Relaxed surfaces of Ba3LaRu2O9 (P63/mmc)

Miller indices refer to the conventional cell with roughly a = 6.0 Å, c = 14.9 Å. A slab's termination, or an adsorbate's site, needn't be the most stable one. Unless it was free, the lattice is the bulk crystal's, which may come from another functional.

A (10-10) slab (12 Ba, 4 La, 36 O and 8 Ru atoms), relaxed in r2SCAN:
60
Lattice="5.9604 0 0 0 15.138 0 0 0 26.1236" pbc="T T F"
La 0 7.705 8.03
O 2.98 11.509 8.123
Ba 0 11.85 8.294
O 1.547 8.986 8.707
O 4.413 8.986 8.707
O 1.569 13.848 9.103
O 4.391 13.848 9.103
O 0 5.984 9.387
Ru 2.98 10.123 9.525
Ru 2.98 12.792 9.707
Ba 2.98 1.052 9.843
Ba 2.98 5.534 9.758
O 0 1.233 9.873
O 1.593 11.397 10.406
O 4.367 11.397 10.406
O 1.426 3.63 10.524
O 4.534 3.63 10.524
O 2.98 9.136 11.143
Ru 0 4.961 11.162
Ru 0 2.375 11.293
Ba 0 9.478 11.389
O 2.98 13.766 11.418
Ba 0 13.92 11.36
O 1.424 6.092 11.814
O 4.536 6.092 11.814
O 1.376 1.342 12.243
O 4.585 1.342 12.243
O 0 3.867 12.845
La 2.98 7.55 12.816
Ba 2.98 11.346 13.035
Ba 2.98 3.776 13.095
O 0 11.437 13.285
La 2.98 15.119 13.313
O 1.376 8.912 13.887
O 4.584 8.912 13.887
O 1.424 13.662 14.315
O 4.536 13.662 14.315
Ba 0 1.908 14.741
O 2.98 6.197 14.711
Ba 0 6.352 14.77
Ru 0 9.944 14.837
O 2.98 1.565 14.987
Ru 0 12.53 14.968
O 1.426 11.2 15.606
O 4.534 11.2 15.606
O 1.593 3.827 15.724
O 4.367 3.827 15.724
Ba 2.98 8.621 16.286
O 0 8.803 16.256
Ru 2.98 5.223 16.422
Ba 2.98 13.105 16.372
Ru 2.98 2.552 16.605
O 0 13.552 16.744
O 1.569 6.279 17.026
O 4.391 6.279 17.026
O 1.547 1.415 17.423
O 4.413 1.415 17.423
Ba 0 4.28 17.835
O 2.98 3.94 18.007
La 0 0.134 18.102

A (10-12) slab (18 Ba, 6 La, 54 O and 12 Ru atoms), relaxed in r2SCAN:
90
Lattice="5.9604 0 0 0 18.3231 0 0 0 29.6983" pbc="T T F"
O 1.511 7.05 8.227
O 4.449 7.05 8.227
O 2.98 9.381 8.644
Ba 0 9.184 8.66
O 2.98 15.868 8.672
Ba 0 16.013 9.035
Ru 2.98 7.454 9.206
O 2.98 5.623 10.028
Ba 0 5.953 10.224
Ru 2.98 15.674 10.483
La 2.98 3.452 10.571
Ru 2.98 9.578 10.621
O 1.524 10.842 10.583
O 4.437 10.842 10.583
La 0 12.572 10.6
O 1.53 14.362 10.567
O 4.43 14.362 10.567
O 1.575 8.08 10.711
O 4.385 8.08 10.711
O 1.512 17.164 10.72
O 4.448 17.164 10.72
O 2.98 1.24 11.254
Ba 0 1.104 11.507
O 1.364 3.896 11.98
O 4.596 3.896 11.98
Ru 2.98 17.761 11.984
Ba 0 9.35 12.574
O 2.98 9.598 12.561
O 2.98 15.807 12.619
Ba 2.98 6.559 12.727
O 0 6.385 12.836
Ba 0 15.65 12.777
O 0 12.753 12.868
Ba 2.98 12.974 12.925
Ru 0 4.399 13.347
O 1.598 18.183 13.275
O 4.362 18.183 13.275
O 0 2.596 14.014
Ba 2.98 2.758 14.376
O 1.374 4.99 14.771
O 4.587 4.99 14.771
O 1.39 7.84 14.818
O 4.571 7.84 14.818
Ru 0 12.686 14.842
La 0 0.438 14.851
Ru 0 6.512 14.861
La 2.98 9.599 14.852
O 1.39 11.359 14.886
O 4.571 11.359 14.886
O 1.374 14.209 14.933
O 4.586 14.209 14.933
Ba 2.98 16.442 15.328
O 0 16.603 15.688
O 1.598 1.015 16.427
O 4.362 1.015 16.427
Ru 0 14.8 16.356
Ba 2.98 6.225 16.779
O 0 6.445 16.835
Ba 0 3.548 16.927
O 0 12.814 16.868
Ba 2.98 12.64 16.977
O 2.98 3.392 17.084
O 2.98 9.6 17.143
Ba 0 9.848 17.13
Ru 2.98 1.438 17.718
O 1.364 15.303 17.723
O 4.596 15.303 17.723
Ba 0 18.096 18.196
O 2.98 17.958 18.449
O 1.512 2.035 18.982
O 4.449 2.035 18.982
O 1.575 11.119 18.993
O 4.385 11.119 18.993
O 1.53 4.837 19.135
O 4.43 4.837 19.135
La 0 6.627 19.104
O 1.524 8.357 19.121
O 4.437 8.357 19.121
Ru 2.98 9.62 19.083
La 2.98 15.747 19.132
Ru 2.98 3.525 19.219
Ba 0 13.245 19.48
O 2.98 13.576 19.676
Ru 2.98 11.745 20.497
Ba 0 3.185 20.667
O 2.98 3.33 21.031
Ba 0 10.015 21.044
O 2.98 9.818 21.06
O 1.511 12.149 21.477
O 4.449 12.149 21.477

A (11-24) slab (30 Ba, 10 La, 90 O and 20 Ru atoms), relaxed in r2SCAN with the first 52 atoms held:
150
Lattice="10.3236 0 0 0 19.2682 0 0 0 27.3544" pbc="T T F"
O 7.69 0.151 11.675
Ba 8.603 2.77 11.724
O 2.634 9.785 11.675
Ba 1.721 12.404 11.724
O 3.329 2.955 11.87
O 6.994 12.589 11.87
Ru 3.441 7.912 11.98
Ru 6.882 17.546 11.98
O 4.245 6.232 12.43
O 6.078 15.866 12.43
O 9.407 6.112 12.583
O 0.916 15.746 12.583
La 5.162 4.103 12.774
Ba 0 8.92 12.774
O 5.055 8.92 12.774
La 5.162 13.737 12.774
Ba 0 18.554 12.774
O 5.268 18.554 12.774
O 0.916 2.094 12.964
O 9.407 11.728 12.964
O 6.078 1.973 13.117
O 4.245 11.608 13.117
Ru 6.882 0.294 13.567
Ru 3.441 9.928 13.567
O 6.994 5.25 13.677
O 3.329 14.884 13.677
Ba 1.721 5.436 13.823
Ba 8.603 15.07 13.823
O 2.634 8.055 13.872
O 7.69 17.689 13.872
O 7.796 7.941 14.017
O 2.528 17.575 14.017
Ba 3.441 0.926 14.065
Ba 6.882 10.56 14.065
O 8.491 1.112 14.211
O 1.833 10.746 14.211
Ru 8.603 6.068 14.321
Ru 1.721 15.702 14.321
O 9.407 4.388 14.772
O 0.916 14.023 14.772
O 4.245 4.268 14.924
O 6.078 13.902 14.924
La 0 2.259 15.115
Ba 5.162 7.076 15.115
O 10.217 7.076 15.115
La 0 11.893 15.115
O 0.106 16.71 15.115
Ba 5.162 16.71 15.115
O 6.078 0.25 15.306
O 4.245 9.884 15.306
O 0.916 0.13 15.458
O 9.407 9.764 15.458
O 6.132 3.703 7.469
O 4.195 13.333 7.47
O 0.72 0.372 8.021
O 9.602 10.007 8.021
Ba 0.23 3.006 8.268
La 5.51 7.573 8.251
Ba 10.092 12.641 8.268
La 4.814 17.208 8.252
O 1.362 5.447 8.513
O 8.96 15.079 8.514
Ru 6.901 3.876 8.994
O 6.958 8.949 9.005
Ru 3.422 13.508 8.993
O 3.364 18.582 9.005
O 7.72 2.065 9.168
O 6.083 5.83 9.173
O 2.605 11.696 9.172
O 4.238 15.462 9.168
Ba 1.638 9.329 9.262
Ba 8.687 18.964 9.261
O 2.522 2.113 9.386
O 8.58 4.568 9.367
O 7.801 11.747 9.387
O 1.742 14.199 9.367
Ru 1.686 0.203 9.583
Ru 8.637 9.838 9.582
Ba 3.378 4.837 9.786
Ba 6.944 14.472 9.786
O 4.18 8.019 10.074
O 9.421 8.152 10.132
O 6.141 17.651 10.077
O 0.902 17.786 10.132
La 10.319 6.002 10.187
La 0.004 15.635 10.188
Ba 5.061 1.065 10.501
O 0.108 1.172 10.502
Ba 5.261 10.7 10.501
O 10.215 10.807 10.501
O 5.977 3.567 10.575
O 4.344 13.203 10.578
O 0.859 3.865 10.909
O 9.464 13.5 10.909
Ru 1.713 2.176 11.248
Ru 8.611 11.81 11.248
O 1.848 7.075 11.336
O 8.475 16.709 11.336
O 2.553 0.315 11.519
Ba 7.006 7.334 11.533
O 7.77 9.949 11.519
Ba 3.317 16.969 11.532
O 1.916 3.275 15.854
O 8.407 12.909 15.854
Ru 8.605 8.086 15.967
Ru 1.719 17.72 15.967
Ba 6.76 3.557 16.079
Ba 3.564 13.192 16.079
O 7.707 6.202 16.188
O 2.616 15.836 16.189
O 2.664 6.082 16.294
O 7.66 15.715 16.294
Ba 1.631 8.685 16.529
Ba 8.693 18.32 16.527
Ru 3.465 4.16 16.681
O 7.01 8.983 16.748
Ru 6.859 13.794 16.681
O 3.314 18.616 16.748
O 4.289 2.39 17.07
O 6.034 12.025 17.07
La 5.348 0.386 17.448
O 9.689 2.51 17.353
Ba 0.102 5.342 17.423
La 4.976 10.02 17.448
O 0.634 12.146 17.353
Ba 10.222 14.977 17.424
O 5.046 5.132 17.537
O 5.277 14.766 17.537
O 9.376 7.919 17.658
O 0.947 17.552 17.657
O 4.356 7.829 17.77
O 5.968 17.463 17.771
O 7.385 1.463 18.102
Ba 1.833 1.731 18.064
Ru 3.312 6.122 18.113
O 2.938 11.097 18.101
Ba 8.491 11.365 18.064
Ru 7.011 15.756 18.114
O 2.411 4.275 18.389
O 7.913 13.909 18.388
Ba 6.831 6.682 18.478
Ba 3.493 16.317 18.478
O 8.147 4.303 18.777
O 1.93 7.032 18.798
O 2.177 13.937 18.778
O 8.394 16.665 18.799
Ru 8.649 2.557 18.93
Ru 1.674 12.191 18.93
O 9.834 1.964 20.034
O 0.489 11.598 20.033

A (0001) slab (12 Ba, 4 La, 36 O and 8 Ru atoms), relaxed in r2SCAN:
60
Lattice="5.9604 0 0 0 10.3236 0 0 0 30.938" pbc="T T F"
La 0 10.261 8.052
O 1.576 0.911 9.08
O 4.384 0.911 9.08
O 2.98 3.374 9.369
O 0 8.557 9.358
Ba 0 3.681 9.638
O 1.417 6.129 9.564
O 4.544 6.129 9.564
Ba 2.98 8.388 9.875
Ru 2.98 1.768 10.221
Ru 0 6.882 10.494
O 2.98 0.133 11.557
O 1.585 2.482 11.57
O 4.376 2.482 11.57
Ba 2.98 5.131 11.601
Ba 0 10.304 11.741
O 0 5.291 11.769
O 1.384 7.758 11.852
O 4.577 7.758 11.852
Ru 2.98 1.692 12.853
Ru 0 6.9 13.088
Ba 0 3.443 13.685
O 1.578 0.915 13.896
O 4.382 0.915 13.896
O 2.98 3.296 13.929
Ba 2.98 8.569 13.99
O 1.368 6.033 14.12
O 4.592 6.033 14.12
O 0 8.456 14.192
La 0 0.099 15.481
La 2.98 5.062 15.456
O 2.98 7.029 16.745
O 1.612 9.452 16.817
O 4.348 9.452 16.817
Ba 0 6.916 16.947
O 0 1.865 17.008
O 1.402 4.246 17.041
O 4.558 4.246 17.041
Ba 2.98 1.717 17.252
Ru 2.98 8.584 17.85
Ru 0 3.468 18.084
O 1.597 7.726 19.085
O 4.364 7.726 19.085
Ba 2.98 5.18 19.196
O 2.98 10.194 19.168
Ba 0 0.03 19.337
O 1.395 2.678 19.368
O 4.565 2.678 19.368
O 0 5.027 19.381
Ru 2.98 8.603 20.443
Ru 0 3.392 20.717
Ba 0 7.097 21.062
Ba 2.98 1.48 21.3
O 1.563 9.355 21.373
O 4.397 9.355 21.373
O 0 1.786 21.569
O 2.98 6.927 21.579
O 1.404 4.25 21.858
O 4.556 4.25 21.858
La 2.98 5.224 22.886

A (10-10) slab (12 Ba, 4 La, 36 O and 8 Ru atoms), relaxed in r2SCAN:
60
Lattice="5.9604 0 0 0 15.138 0 0 0 27.8442" pbc="T T F"
O 0 1.594 7.872
O 0 5.975 7.872
Ba 2.98 1.83 8.14
Ba 2.98 5.739 8.14
O 1.502 3.785 8.869
O 4.458 3.785 8.869
Ru 0 2.465 9.474
Ru 0 5.104 9.474
O 1.44 1.381 10.299
O 4.521 1.381 10.299
O 1.44 6.188 10.299
O 4.521 6.188 10.299
O 0 3.785 11.128
Ba 2.98 3.785 11.348
La 2.98 7.587 11.368
La 2.98 15.12 11.368
O 0 11.354 11.612
Ba 2.98 11.354 11.859
O 1.46 9.045 12.414
O 4.5 9.045 12.414
O 1.46 13.662 12.414
O 4.5 13.662 12.414
Ba 0 1.633 12.855
Ba 0 5.936 12.855
O 2.98 1.425 13.053
O 2.98 6.144 13.053
Ru 0 10.059 13.128
Ru 0 12.648 13.128
O 1.587 3.785 13.867
O 4.373 3.785 13.867
O 1.393 11.354 13.979
O 4.567 11.354 13.979
Ru 2.98 2.49 14.719
Ru 2.98 5.079 14.719
O 0 8.994 14.794
O 0 13.713 14.794
Ba 2.98 9.202 14.991
Ba 2.98 13.505 14.991
O 1.52 1.476 15.432
O 4.44 1.476 15.432
O 1.52 6.093 15.432
O 4.44 6.093 15.432
Ba 0 3.785 15.988
O 2.98 3.785 16.235
La 0 0.018 16.479
La 0 7.551 16.479
Ba 0 11.354 16.498
O 2.98 11.354 16.719
O 1.54 8.95 17.548
O 4.42 8.95 17.548
O 1.54 13.757 17.548
O 4.42 13.757 17.548
Ru 2.98 10.034 18.373
Ru 2.98 12.673 18.373
O 1.478 11.354 18.977
O 4.482 11.354 18.977
Ba 0 9.399 19.706
Ba 0 13.308 19.706
O 2.98 9.163 19.975
O 2.98 13.544 19.975

A (11-24) slab (30 Ba, 10 La, 90 O and 20 Ru atoms, net moment 4 μB), relaxed in r2SCAN with the first 56 atoms held:
150
Lattice="10.3236 0 0 0 19.2682 0 0 0 27.5069" pbc="T T F"
Ba 6.882 3.592 11.635
Ba 3.441 13.226 11.635
O 7.796 6.211 11.683
O 2.528 15.845 11.683
O 2.634 6.097 11.828
O 7.69 15.731 11.828
Ba 1.721 8.716 11.876
Ba 8.603 18.35 11.876
O 6.994 8.902 12.022
O 3.329 18.536 12.022
Ru 3.441 4.224 12.132
Ru 6.882 13.858 12.132
O 4.245 2.545 12.583
O 6.078 12.179 12.583
O 9.407 2.425 12.735
O 0.916 12.059 12.735
La 5.162 0.415 12.926
Ba 0 5.232 12.926
O 5.055 5.232 12.926
La 5.162 10.049 12.926
Ba 0 14.866 12.926
O 5.268 14.866 12.926
O 9.407 8.04 13.117
O 0.916 17.674 13.117
O 4.245 7.92 13.269
O 6.078 17.554 13.269
Ru 3.441 6.24 13.72
Ru 6.882 15.874 13.72
O 6.994 1.563 13.83
O 3.329 11.197 13.83
Ba 1.721 1.748 13.976
O 2.634 4.367 14.024
Ba 8.603 11.383 13.976
O 7.69 14.002 14.024
O 7.796 4.253 14.169
Ba 6.882 6.872 14.218
O 2.528 13.888 14.169
Ba 3.441 16.507 14.218
O 1.833 7.058 14.364
O 8.491 16.692 14.364
Ru 8.603 2.381 14.474
Ru 1.721 12.015 14.474
O 9.407 0.701 14.924
O 0.916 10.335 14.924
O 4.245 0.581 15.077
O 6.078 10.215 15.077
Ba 5.162 3.389 15.267
O 10.217 3.389 15.267
La 0 8.206 15.267
O 0.106 13.023 15.267
Ba 5.162 13.023 15.267
La 0 17.84 15.267
O 4.245 6.196 15.458
O 6.078 15.83 15.458
O 9.407 6.076 15.611
O 0.916 15.71 15.611
O 4.17 9.639 7.64
O 3.666 4.966 7.659
La 5.378 3.988 8.124
O 9.593 6.231 8.138
O 0.682 15.878 8.196
Ba 10.19 8.873 8.434
La 4.836 13.564 8.374
Ba 0.108 18.551 8.413
O 5.275 18.494 8.549
O 1.273 1.56 8.621
O 8.972 11.312 8.668
O 5.95 1.806 8.81
Ru 6.79 0.096 9.16
O 6.973 5.284 9.175
Ba 1.838 5.526 9.2
Ru 3.417 9.857 9.162
O 3.34 14.833 9.182
O 7.767 17.655 9.208
O 4.347 11.78 9.278
O 2.491 8.137 9.402
Ba 8.685 15.238 9.413
O 1.784 10.646 9.532
O 2.459 17.626 9.545
Ba 3.453 0.944 9.621
O 8.535 0.919 9.586
O 7.86 7.979 9.582
Ru 8.633 6.021 9.674
Ru 1.654 15.734 9.755
Ba 6.93 10.716 9.864
O 6.146 13.968 10.248
La 0.009 2.241 10.302
O 9.425 4.435 10.283
La 10.315 11.937 10.334
O 0.867 14.059 10.307
O 4.35 4.254 10.425
Ba 5.005 16.755 10.517
Ba 5.215 6.941 10.594
O 10.138 7.114 10.637
O 4.345 9.528 10.743
O 0.097 16.703 10.679
O 6.265 0.07 10.937
O 0.821 0.121 11.084
O 9.455 9.775 11.088
Ru 8.609 8.114 11.421
Ru 1.707 17.738 11.404
O 1.843 3.407 11.514
O 8.468 12.996 11.516
O 1.954 18.822 15.987
Ba 6.696 19.067 16.009
Ru 8.605 4.39 16.111
O 8.415 9.199 16.085
Ru 1.737 14.028 16.104
Ba 3.492 9.481 16.159
O 2.613 12.128 16.338
O 7.732 2.525 16.362
O 2.663 2.382 16.458
O 7.583 11.995 16.481
Ba 1.672 4.974 16.575
Ba 8.784 14.681 16.621
Ru 3.478 0.474 16.826
Ru 6.834 10.031 16.837
O 3.341 14.919 16.845
O 7.011 5.319 16.901
O 4.347 17.971 17.19
O 6.128 8.321 17.257
O 0.688 8.368 17.478
Ba 0.149 1.685 17.621
La 4.955 6.289 17.598
O 5.275 11.089 17.606
Ba 10.197 11.263 17.563
La 5.337 15.974 17.582
O 5.05 1.444 17.676
O 9.384 4.333 17.822
O 0.989 13.853 17.813
O 10.097 18.096 17.751
O 4.344 4.146 17.916
Ba 8.631 7.264 18.13
O 7.412 16.937 18.064
Ba 2.024 17.253 18.188
Ru 3.321 2.42 18.277
O 3.007 7.452 18.306
Ru 6.97 12.232 18.293
O 5.772 13.738 18.269
O 7.802 10.352 18.504
O 2.459 0.576 18.564
Ba 6.832 2.942 18.641
Ru 8.456 18.355 18.572
Ba 3.397 12.559 18.661
O 8.481 13.049 18.831
O 1.943 3.332 18.968
O 2.07 10.228 18.988
Ru 1.66 8.457 19.095
O 8.247 0.738 19.194
O 0.444 7.774 20.118

A (11-24) slab (30 Ba, 10 La, 90 O and 20 Ru atoms), relaxed in r2SCAN:
150
Lattice="10.3236 0 0 0 19.2682 0 0 0 27.3621" pbc="T T F"
O 7.827 0.225 8.212
O 2.505 9.858 8.212
O 3.89 6.362 8.349
O 6.443 15.997 8.348
Ba 8.663 2.902 8.445
Ba 1.67 12.535 8.444
Ru 3.643 8.142 8.539
Ru 6.69 17.776 8.538
O 4.955 9.495 8.64
O 5.377 19.128 8.639
O 9.68 6.102 8.74
O 0.651 15.74 8.74
La 5.026 4.188 8.837
La 5.306 13.822 8.837
O 3.159 3.273 8.94
O 7.173 12.907 8.942
O 0.309 1.649 9.137
Ba 0.11 8.791 9.111
O 10.024 11.282 9.135
Ba 10.221 18.425 9.112
O 6.21 2.289 9.611
O 4.122 11.923 9.612
O 7.126 5.204 9.658
O 3.205 14.84 9.657
Ru 6.855 0.476 9.9
Ru 3.476 10.11 9.9
Ba 1.798 5.297 10.048
Ba 8.533 14.932 10.049
Ba 3.471 1.081 10.137
Ba 6.859 10.716 10.14
O 2.577 8.164 10.152
O 7.754 17.799 10.153
Ru 8.7 6.007 10.296
O 7.962 7.928 10.322
Ru 1.631 15.642 10.295
O 2.369 17.563 10.323
O 9.472 4.282 10.732
O 0.86 13.917 10.73
O 8.26 1.238 10.967
O 2.07 10.872 10.967
O 4.477 4.557 11.122
O 5.854 14.191 11.122
La 0.128 2.19 11.315
O 10.221 7.013 11.319
La 10.203 11.825 11.313
O 0.11 16.647 11.32
O 5.73 0.126 11.447
O 4.6 9.76 11.448
Ba 5.403 7.07 11.454
Ba 4.928 16.704 11.453
O 0.785 0.037 11.884
O 9.545 9.672 11.882
O 1.99 3.443 12.097
O 8.341 13.078 12.097
Ba 6.956 3.521 12.169
Ru 8.682 8.015 12.222
Ba 3.375 13.155 12.169
Ru 1.649 17.649 12.223
O 7.892 6.162 12.262
O 2.439 15.795 12.262
O 2.738 6.149 12.664
Ba 1.798 8.69 12.701
O 7.593 15.783 12.664
Ba 8.533 18.324 12.702
Ru 3.584 4.279 12.817
Ru 6.747 13.913 12.817
O 7.127 8.82 12.971
O 3.204 18.453 12.973
O 4.355 2.555 13.19
O 5.977 12.189 13.189
O 9.541 2.686 13.474
O 0.79 12.321 13.473
La 5.165 0.415 13.681
Ba 0.1 5.232 13.681
O 5.171 5.232 13.681
La 5.165 10.05 13.682
O 5.16 14.866 13.681
Ba 10.23 14.866 13.681
O 9.541 7.779 13.888
O 0.79 17.412 13.889
O 4.355 7.909 14.172
O 5.977 17.544 14.173
O 7.127 1.645 14.391
O 3.204 11.28 14.389
Ru 3.584 6.186 14.545
Ru 6.747 15.819 14.545
Ba 1.798 1.775 14.661
O 2.738 4.316 14.698
Ba 8.533 11.409 14.66
O 7.593 13.95 14.698
Ru 8.682 2.449 15.14
O 7.892 4.303 15.1
Ru 1.649 12.084 15.139
O 2.439 13.937 15.1
Ba 6.956 6.944 15.193
Ba 3.375 16.578 15.194
O 1.99 7.021 15.265
O 8.341 16.655 15.265
O 9.545 0.793 15.48
O 0.785 10.428 15.478
O 4.6 0.705 15.914
Ba 5.403 3.395 15.908
O 5.73 10.339 15.915
Ba 4.928 13.029 15.909
O 10.221 3.452 16.043
La 0.128 8.275 16.047
O 0.11 13.086 16.042
La 10.203 17.908 16.049
O 4.477 5.908 16.24
O 5.854 15.541 16.241
O 8.26 9.227 16.395
O 2.07 18.861 16.395
O 9.472 6.183 16.63
O 0.86 15.816 16.632
O 7.962 2.537 17.04
O 2.369 12.17 17.039
Ru 8.7 4.457 17.067
Ru 1.631 14.091 17.067
O 2.577 2.3 17.21
Ba 3.471 9.384 17.225
O 7.754 11.934 17.21
Ba 6.859 19.017 17.222
Ba 1.798 5.168 17.314
Ba 8.533 14.801 17.314
Ru 3.476 0.355 17.462
Ru 6.855 9.989 17.463
O 7.126 5.26 17.704
O 3.205 14.893 17.705
O 6.21 8.176 17.751
O 4.122 17.81 17.75
O 0.309 8.816 18.225
Ba 10.221 11.308 18.25
O 10.024 18.451 18.227
Ba 0.11 1.674 18.251
O 3.159 7.191 18.422
O 7.173 16.826 18.421
La 5.026 6.276 18.525
La 5.306 15.911 18.525
O 9.68 4.363 18.623
O 0.651 13.993 18.622
O 4.955 0.97 18.722
O 5.377 10.605 18.724
Ru 3.643 2.322 18.823
Ru 6.69 11.956 18.824
Ba 8.663 7.562 18.917
Ba 1.67 17.198 18.919
O 3.89 4.102 19.013
O 6.443 13.736 19.014
O 7.827 10.24 19.15
O 2.505 0.607 19.15

A (0001) slab (24 Ba, 8 La, 72 O and 16 Ru atoms), relaxed in r2SCAN with the first 62 atoms held:
120
Lattice="5.9604 0 0 0 10.3236 0 0 0 46.076" pbc="T T F"
La 0 0 15.469
La 2.98 5.162 15.469
O 0 1.833 16.93
O 1.393 4.245 16.93
O 4.567 4.245 16.93
O 2.98 6.994 16.93
O 1.587 9.407 16.93
O 4.373 9.407 16.93
Ba 2.98 1.721 17.166
Ba 0 6.882 17.166
Ru 0 3.441 17.97
Ru 2.98 8.603 17.97
Ba 0 0 19.254
O 1.398 2.634 19.254
O 4.562 2.634 19.254
O 0 5.055 19.254
Ba 2.98 5.162 19.254
O 1.582 7.796 19.254
O 4.378 7.796 19.254
O 2.98 10.217 19.254
Ru 0 3.441 20.537
Ru 2.98 8.603 20.537
Ba 2.98 1.721 21.341
Ba 0 6.882 21.341
O 0 1.833 21.577
O 1.393 4.245 21.577
O 4.567 4.245 21.577
O 2.98 6.994 21.577
O 1.587 9.407 21.577
O 4.373 9.407 21.577
La 0 0 23.038
La 2.98 5.162 23.038
O 1.587 0.916 24.499
O 4.373 0.916 24.499
O 2.98 3.329 24.499
O 1.393 6.078 24.499
O 4.567 6.078 24.499
O 0 8.491 24.499
Ba 0 3.441 24.735
Ba 2.98 8.603 24.735
Ru 2.98 1.721 25.539
Ru 0 6.882 25.539
Ba 0 0 26.823
O 2.98 0.106 26.823
O 1.582 2.528 26.823
O 4.378 2.528 26.823
Ba 2.98 5.162 26.823
O 0 5.268 26.823
O 1.398 7.69 26.823
O 4.562 7.69 26.823
Ru 2.98 1.721 28.106
Ru 0 6.882 28.106
Ba 0 3.441 28.91
Ba 2.98 8.603 28.91
O 1.587 0.916 29.146
O 4.373 0.916 29.146
O 2.98 3.329 29.146
O 1.393 6.078 29.146
O 4.567 6.078 29.146
O 0 8.491 29.146
La 0 0 30.607
La 2.98 5.162 30.607
La 0 10.258 8.059
O 1.574 0.862 9.139
O 4.386 0.862 9.139
O 0 8.508 9.286
O 2.98 3.325 9.408
O 1.419 6.083 9.53
O 4.541 6.083 9.53
Ba 0 3.641 9.675
Ba 2.98 8.367 9.829
Ru 2.98 1.73 10.278
Ru 0 6.849 10.441
O 2.98 0.109 11.628
O 1.582 2.457 11.619
O 4.378 2.457 11.619
Ba 2.98 5.113 11.601
Ba 0 10.317 11.74
O 0 5.274 11.752
O 1.385 7.751 11.783
O 4.575 7.751 11.783
Ru 2.98 1.705 12.913
Ru 0 6.899 13.028
Ba 0 3.457 13.797
Ba 2.98 8.581 13.838
O 1.586 0.921 13.968
O 4.374 0.921 13.968
O 2.98 3.321 13.958
O 1.381 6.079 14.068
O 4.579 6.079 14.068
O 0 8.484 14.091
O 2.98 7.002 31.984
O 1.599 9.407 32.008
O 4.361 9.407 32.008
O 0 1.841 32.119
O 1.394 4.241 32.108
O 4.566 4.241 32.108
Ba 0 6.905 32.236
Ba 2.98 1.705 32.278
Ru 2.98 8.587 33.048
Ru 0 3.457 33.163
Ba 2.98 5.169 34.336
O 1.595 7.735 34.293
O 4.365 7.735 34.293
O 2.98 10.212 34.324
O 0 5.052 34.449
Ba 0 0.049 34.475
O 1.398 2.705 34.458
O 4.563 2.705 34.458
Ru 2.98 8.636 35.634
Ru 0 3.432 35.799
Ba 0 7.118 36.247
Ba 2.98 1.521 36.401
O 1.561 9.402 36.546
O 4.399 9.402 36.546
O 0 1.836 36.669
O 2.98 6.977 36.789
O 1.406 4.299 36.938
O 4.554 4.299 36.938
La 2.98 5.228 38.017

A (10-10) slab (18 Ba, 6 La, 54 O and 12 Ru atoms), relaxed in r2SCAN with the first 46 atoms held:
90
Lattice="5.9604 0 0 0 15.138 0 0 0 33.0061" pbc="T T F"
Ba 0 1.697 13.062
Ba 0 5.872 13.062
Ru 0 10.07 13.062
Ru 0 12.637 13.062
O 2.98 1.461 13.174
O 2.98 6.108 13.174
O 1.398 11.354 13.869
O 4.562 11.354 13.869
O 1.582 3.785 13.975
O 4.378 3.785 13.975
O 0 9.03 14.67
O 0 13.677 14.67
Ru 2.98 2.501 14.782
Ru 2.98 5.068 14.782
Ba 2.98 9.266 14.782
Ba 2.98 13.441 14.782
O 1.587 1.461 15.587
O 4.373 1.461 15.587
O 1.587 6.108 15.587
O 4.373 6.108 15.587
O 2.98 3.785 16.397
La 0 0 16.503
Ba 0 3.785 16.503
La 0 7.569 16.503
Ba 0 11.354 16.503
O 2.98 11.354 16.609
O 1.587 9.03 17.419
O 4.373 9.03 17.419
O 1.587 13.677 17.419
O 4.373 13.677 17.419
Ba 2.98 1.697 18.224
Ba 2.98 5.872 18.224
Ru 2.98 10.07 18.224
Ru 2.98 12.637 18.224
O 0 1.461 18.336
O 0 6.108 18.336
O 1.582 11.354 19.031
O 4.378 11.354 19.031
O 1.398 3.785 19.137
O 4.562 3.785 19.137
O 2.98 9.03 19.832
O 2.98 13.677 19.832
Ru 0 2.501 19.944
Ru 0 5.068 19.944
Ba 0 9.266 19.944
Ba 0 13.441 19.944
O 0 1.595 7.952
O 0 5.974 7.952
Ba 2.98 1.839 8.195
Ba 2.98 5.73 8.195
O 1.507 3.785 8.937
O 4.454 3.785 8.937
Ru 0 2.472 9.554
Ru 0 5.097 9.554
O 1.445 1.41 10.373
O 4.515 1.41 10.373
O 1.445 6.159 10.373
O 4.515 6.159 10.373
O 0 3.785 11.217
La 2.98 0.019 11.409
Ba 2.98 3.785 11.397
La 2.98 7.55 11.409
O 0 11.354 11.517
Ba 2.98 11.354 11.695
O 1.475 9.054 12.348
O 4.485 9.054 12.348
O 1.475 13.654 12.348
O 4.485 13.654 12.348
O 1.475 1.485 20.659
O 4.485 1.485 20.659
O 1.475 6.084 20.659
O 4.485 6.084 20.659
Ba 2.98 3.785 21.311
O 0 3.785 21.489
La 2.98 7.588 21.597
Ba 2.98 11.354 21.609
La 2.98 15.119 21.597
O 0 11.354 21.789
O 1.445 8.979 22.633
O 4.515 8.979 22.633
O 1.445 13.728 22.633
O 4.515 13.728 22.633
Ru 0 10.041 23.452
Ru 0 12.666 23.452
O 1.507 11.354 24.069
O 4.454 11.354 24.069
Ba 2.98 9.408 24.811
Ba 2.98 13.299 24.811
O 0 9.164 25.055
O 0 13.543 25.055
